Relaxed surfaces of PdLiGa2 (Fm-3m)

Miller indices refer to the conventional cell with roughly a = 6.0 Å. A slab's termination, or an adsorbate's site, needn't be the most stable one. Unless it was free, the lattice is the bulk crystal's, which may come from another functional.

A (110) slab (14 Ga, 7 Li and 7 Pd atoms), relaxed in r2SCAN:
28
Lattice="4.3186 0 0 0 6.1074 0 0 0 27.2357" pbc="T T F"
Li 0 3.054 6.202
Ga 2.159 1.579 7.109
Ga 2.159 4.529 7.109
Pd 0 0 7.215
Ga 0 1.64 9.111
Ga 0 4.467 9.111
Li 2.159 0 9.309
Pd 2.159 3.054 9.471
Pd 0 0 11.441
Li 0 3.054 11.391
Ga 2.159 1.484 11.486
Ga 2.159 4.624 11.486
Li 2.159 0 13.618
Ga 0 1.532 13.618
Pd 2.159 3.054 13.618
Ga 0 4.575 13.618
Ga 2.159 1.484 15.75
Ga 2.159 4.624 15.75
Pd 0 0 15.795
Li 0 3.054 15.844
Pd 2.159 3.054 17.765
Li 2.159 0 17.926
Ga 0 1.64 18.124
Ga 0 4.467 18.124
Pd 0 0 20.02
Ga 2.159 1.579 20.127
Ga 2.159 4.529 20.127
Li 0 3.054 21.034

A (111) slab (16 Ga, 8 Li and 8 Pd atoms), relaxed in r2SCAN:
32
Lattice="4.3186 0 0 0 7.48 0 0 0 28.3844" pbc="T T F"
Li 0 2.463 7.136
Ga 2.159 1.117 8.07
Ga 0 5.009 8.055
Pd 2.159 3.634 8.847
Pd 0 0.005 9.013
Ga 2.159 6.156 9.387
Ga 0 2.478 9.81
Li 2.159 1.12 10.687
Li 0 5.063 10.717
Ga 2.159 3.71 11.446
Ga 0 0.01 11.61
Pd 2.159 6.178 12.417
Pd 0 2.522 12.471
Ga 2.159 1.204 13.277
Ga 0 5.007 13.321
Li 2.159 3.715 14.096
Li 0 0.025 14.288
Ga 0 2.536 15.107
Ga 2.159 6.213 15.064
Pd 2.159 1.218 15.913
Pd 0 5.042 15.967
Ga 2.159 3.73 16.775
Ga 0 0.03 16.939
Li 0 2.62 17.697
Li 2.159 6.157 17.668
Ga 2.159 1.262 18.575
Ga 0 5.064 18.997
Pd 2.159 3.735 19.371
Pd 0 0.106 19.537
Ga 0 2.623 20.315
Ga 2.159 6.211 20.329
Li 2.159 1.277 21.249

A (331) slab (32 Ga, 16 Li and 16 Pd atoms), relaxed in r2SCAN:
64
Lattice="8.6371 0 0 2.1593 9.4121 0 0 0 25.489" pbc="T T F"
Li 4.321 2.979 7.121
Ga 6.453 1.311 7.438
Ga 2.189 1.319 7.454
Li 2.18 6.298 7.645
Li 6.462 6.3 7.657
Pd 2.166 9.31 8.049
Pd 6.482 9.396 7.991
Ga 4.331 7.917 8.331
Ga 8.638 7.904 8.308
Ga 8.631 2.423 8.516
Ga 8.645 5.183 8.843
Ga 4.316 5.142 8.875
Pd 6.416 3.549 9.141
Pd 2.203 3.58 9.137
Ga 4.309 2.006 9.586
Li 6.748 0.664 9.948
Li 1.87 0.712 9.952
Ga 2.174 8.265 10.307
Ga 6.481 8.393 10.262
Ga 2.135 5.49 10.846
Ga 6.513 5.491 10.783
Pd 4.352 6.899 10.902
Pd 8.617 6.968 10.935
Li 8.62 3.769 11.087
Li 4.335 4.022 11.318
Ga 2.169 2.527 11.69
Ga 6.46 2.475 11.704
Pd 4.286 1.042 12.035
Pd 8.651 1.034 12.114
Ga 4.307 9.038 12.279
Ga 8.631 9.127 12.348
Li 6.494 7.439 12.713
Li 2.143 7.422 12.776
Ga 8.643 5.734 13.141
Ga 4.33 5.823 13.21
Pd 6.464 4.415 13.375
Pd 2.191 4.408 13.454
Ga 4.309 2.922 13.799
Ga 8.655 2.974 13.785
Li 2.143 1.427 14.171
Li 6.495 1.68 14.402
Pd 8.657 7.894 14.554
Pd 4.285 7.962 14.587
Ga 6.503 9.372 14.643
Ga 10.761 9.37 14.706
Ga 2.157 6.469 15.227
Ga 6.463 6.597 15.182
Li 4.607 4.737 15.537
Li 8.367 4.785 15.541
Ga 2.169 3.443 15.903
Pd 8.699 1.9 16.348
Pd 4.275 1.869 16.352
Ga 2.162 0.307 16.614
Ga 6.47 0.266 16.646
Ga 6.484 3.027 16.973
Ga 4.307 6.945 17.158
Ga 8.636 6.957 17.181
Pd 6.471 5.551 17.44
Pd 2.155 5.465 17.498
Li 2.175 8.561 17.832
Li 6.457 8.563 17.844
Ga 4.289 4.13 18.035
Ga 8.662 4.138 18.051
Li 2.156 2.47 18.368

A (221) slab (22 Ga, 11 Li and 11 Pd atoms), relaxed in r2SCAN:
44
Lattice="4.3186 0 0 0 12.9557 0 0 0 25.4768" pbc="T T F"
Ga 2.159 1.189 7.091
Li 2.159 6.559 7.625
Li 0 9.799 7.771
Pd 0 12.838 7.855
Ga 0 5.053 8.231
Ga 0 2.365 8.301
Ga 2.159 11.464 8.287
Pd 2.159 3.622 8.8
Ga 2.159 8.833 9.083
Pd 0 7.345 9.47
Li 2.159 0.901 9.659
Ga 2.159 5.77 10.178
Ga 0 12.26 10.252
Li 0 4.067 10.712
Ga 0 9.436 10.93
Pd 2.159 10.822 10.947
Ga 2.159 2.836 11.3
Li 2.159 7.976 11.619
Pd 0 1.495 11.99
Ga 0 6.421 12.041
Ga 2.159 0.112 12.122
Pd 2.159 5.038 12.738
Li 0 11.516 12.738
Ga 0 3.656 13.436
Ga 2.159 9.964 13.354
Pd 0 8.582 13.487
Li 2.159 2.101 13.858
Ga 2.159 7.241 14.177
Ga 0 0.64 14.546
Pd 2.159 12.21 14.53
Li 0 6.01 14.765
Ga 0 10.772 15.224
Ga 2.159 4.306 15.299
Li 2.159 9.176 15.818
Pd 0 2.731 16.006
Ga 2.159 1.244 16.394
Pd 2.159 6.454 16.677
Ga 0 5.023 17.246
Ga 0 7.712 17.176
Ga 2.159 11.568 17.19
Pd 0 10.194 17.622
Li 0 0.278 17.705
Li 2.159 3.518 17.852
Ga 2.159 8.887 18.386
